Relaxed structures from a DFT study of gaseous BOBr; name: bromooxoboron

They can include metastable forms and fragments. An ion may have rearranged or come apart. Learned potentials proposed many of the starting structures.

The neutral form of BOBr (1 B, 1 Br and 1 O atoms, singlet), relaxed in ωB97X-D3(BJ):
3
pbc="F F F"
B 0.198 -0.018 0.073
O 1.324 -0.122 0.487
Br -1.522 0.14 -0.559

The cation of BOBr (1 B, 1 Br and 1 O atoms, charge +1, doublet), relaxed in ωB97X-D3(BJ):
3
pbc="F F F"
B -0.154 0.044 0.026
O -1.368 0.386 0.239
Br 1.522 -0.43 -0.265

The anion of BOBr (1 B, 1 Br and 1 O atoms, charge -1, doublet), relaxed in ωB97X-D3(BJ):
3
pbc="F F F"
B 0.391 0.423 0.077
O 1.268 -0.336 0.509
Br -1.658 -0.086 -0.586
